Relaxed structures: Mn6BGe2

One point defect at a time was put into Mn6BGe2: Mn vacancy (14-fold site); Mn vacancy (13-fold site). The perfect cell has 27 atoms. Its lattice was held, and the atoms relaxed.

A neutral Mn vacancy (14-fold site) in Mn6BGe2 (P-62m), 27-atom cell, spin-polarized, relaxed in r2SCAN:
26
Lattice="3.2331 5.5999 3.1769 -6.4662 0 3.1769 3.2331 -5.5999 3.1769" pbc="T T T"
Mn 1.279 -2.14 1.607
Mn -2.523 0 1.605
B -0.066 0 1.624
Mn 1.279 2.14 1.607
Mn 2.49 -4.306 3.179
Ge -3.23 -1.85 3.201
Mn -0.76 -1.328 3.168
Mn 1.513 0 3.242
Mn -0.76 1.328 3.168
Ge -3.23 1.85 3.201
Mn 2.49 4.306 3.179
Mn -1.931 -3.496 4.753
Mn 1.252 -2.211 4.764
Mn -2.497 0 4.76
B -0.058 0 4.767
Mn 3.964 0 4.759
Mn 1.252 2.211 4.764
Mn -1.931 3.496 4.753
Ge -3.226 -1.88 6.348
Ge 3.234 -1.841 6.344
Mn 1.505 0 6.264
Ge 3.234 1.841 6.344
Ge -3.226 1.88 6.348
Mn -0.764 -1.343 6.364
Mn -0.764 1.343 6.364
B -0.051 0 7.892

A neutral Mn vacancy (14-fold site) in Mn6BGe2 (P-62m), 27-atom cell, spin-polarized, relaxed in PBEsol (doubtful):
26
Lattice="3.1486 5.4535 2.8935 -6.2971 0 2.8935 3.1486 -5.4535 2.8935" pbc="T T T"
Mn 1.154 -1.962 1.404
Mn -2.373 0 1.437
B 0.025 0 1.42
Mn 1.154 1.962 1.404
Mn 2.412 -4.181 2.866
Ge -3.146 -1.791 2.943
Mn -0.743 -1.294 2.887
Mn -0.743 1.294 2.887
Ge -3.146 1.791 2.943
Mn 2.412 4.181 2.866
Mn 1.453 0 2.995
Mn 3.922 0 4.301
Mn -1.926 -3.485 4.368
Mn 1.171 -2.102 4.35
Mn -2.356 0 4.384
B -0.095 0 4.354
Mn 1.171 2.102 4.35
Mn -1.926 3.485 4.368
Mn 1.465 0 5.678
Ge -3.158 -1.84 5.769
Ge 3.159 -1.814 5.751
Mn -0.736 -1.302 5.828
Mn -0.736 1.302 5.828
Ge -3.158 1.84 5.769
Ge 3.159 1.814 5.751
B 0.095 0 7.26

A neutral Mn vacancy (13-fold site) in Mn6BGe2 (P-62m), 27-atom cell, spin-polarized, relaxed in r2SCAN:
26
Lattice="3.2331 5.5999 3.1769 -6.4662 0 3.1769 3.2331 -5.5999 3.1769" pbc="T T T"
Mn 1.173 -2.218 1.567
Mn -2.52 0 1.63
B -0.069 0 1.605
Mn 1.173 2.218 1.567
Mn 1.512 0 3.105
Mn 2.452 -4.291 3.162
Ge 0.003 -3.754 3.193
Mn -4.99 0 3.214
Ge 0.003 3.754 3.193
Mn 2.452 4.291 3.162
Ge -3.221 -1.815 3.296
Mn -0.771 -1.301 3.275
Mn -0.771 1.301 3.275
Ge -3.221 1.815 3.296
Mn 3.946 0 4.721
Mn -1.964 -3.479 4.785
Mn 1.291 -2.188 4.763
B 0.166 0 4.77
Mn 1.291 2.188 4.763
Mn -1.964 3.479 4.785
Ge -3.23 -1.822 6.229
Ge -3.23 1.822 6.229
Mn -0.758 -1.307 6.274
Mn -0.758 1.307 6.274
Mn 1.542 0 6.379
B -0.03 0 7.918

A neutral Mn vacancy (13-fold site) in Mn6BGe2 (P-62m), 27-atom cell, spin-polarized, relaxed in PBEsol (doubtful):
26
Lattice="3.1486 5.4535 2.8935 -6.2971 0 2.8935 3.1486 -5.4535 2.8935" pbc="T T T"
Mn 1.139 -2.08 1.421
B -0.01 0 1.403
Mn 1.139 2.08 1.421
Mn -2.384 0 1.473
Mn 2.389 -4.147 2.883
Mn -0.722 -1.277 2.893
Mn -4.838 0 2.857
Mn 1.44 0 2.919
Mn -0.722 1.277 2.893
Mn 2.389 4.147 2.883
Ge -3.112 -1.718 3.013
Ge -3.112 1.718 3.013
Mn 3.911 0 4.308
Mn -1.933 -3.4 4.361
Mn 1.203 -2.101 4.352
B 0.005 0 4.355
Mn 1.203 2.101 4.352
Mn -1.933 3.4 4.361
Ge -3.139 -1.737 5.684
Ge -3.139 1.737 5.684
Ge 3.148 -1.803 5.792
Mn -0.721 -1.3 5.785
Mn 1.471 0 5.784
Mn -0.721 1.3 5.785
Ge 3.148 1.803 5.792
B -0.013 0 7.251
